Relaxed point defects in Li2AcPt3 (P6/mmm)

Each is one defect in a periodic cell, named by the atoms that it adds and removes. Nearby atoms may have rearranged, and its site needn't be the most stable one. Unless it was free, the lattice is the bulk crystal's, which may come from another functional.

One Pt vacancy (Ac9Li18Pt26), relaxed in r2SCAN:
53
Lattice="-8.2868 -4.7844 0 8.2868 -4.7844 0 0 0 11.914" pbc="T T T"
Li -5.525 -6.336 0.084
Li -5.525 -3.233 0.084
Pt -1.381 -7.177 1.986
Pt 1.412 -7.095 1.986
Pt 4.113 -7.095 1.986
Pt -0.108 -4.784 1.986
Pt 5.633 -4.784 1.986
Pt 1.412 -2.474 1.986
Pt 4.113 -2.474 1.986
Pt -1.381 -2.392 1.986
Li -5.525 -6.336 3.887
Li -5.525 -3.233 3.887
Li -2.771 -7.964 3.973
Li 0.008 -6.389 3.973
Ac -2.714 -4.784 4.004
Ac 2.762 -4.784 4.016
Ac 8.239 -4.784 4.004
Li 0.008 -3.179 3.973
Li -2.771 -1.605 3.973
Pt -4.147 -7.162 5.939
Pt 1.385 -7.191 5.939
Pt -5.525 -4.784 5.909
Pt -4.147 -2.407 5.939
Pt 1.385 -2.377 5.939
Pt -1.381 -7.177 5.954
Pt 0 -4.784 5.954
Pt 5.524 -4.784 5.954
Pt -1.381 -2.392 5.954
Li 0.015 -6.388 7.943
Ac -2.752 -4.784 7.943
Ac 2.762 -4.784 7.943
Ac 8.276 -4.784 7.943
Li -5.525 -3.19 7.943
Li 0.015 -3.18 7.943
Li 5.509 -3.18 7.943
Li -2.778 -1.604 7.943
Li 2.762 -1.594 7.943
Pt -4.147 -7.162 9.946
Pt -1.381 -7.177 9.931
Pt 1.385 -7.191 9.946
Pt 0 -4.784 9.931
Pt 5.524 -4.784 9.931
Pt -4.147 -2.407 9.946
Pt -1.381 -2.392 9.931
Pt 1.385 -2.377 9.946
Pt -5.525 -4.784 9.976
Li -2.771 -7.964 11.913
Li 0.008 -6.389 11.913
Ac -2.714 -4.784 11.881
Ac 2.762 -4.784 11.87
Ac 8.239 -4.784 11.881
Li 0.008 -3.179 11.913
Li -2.771 -1.605 11.913
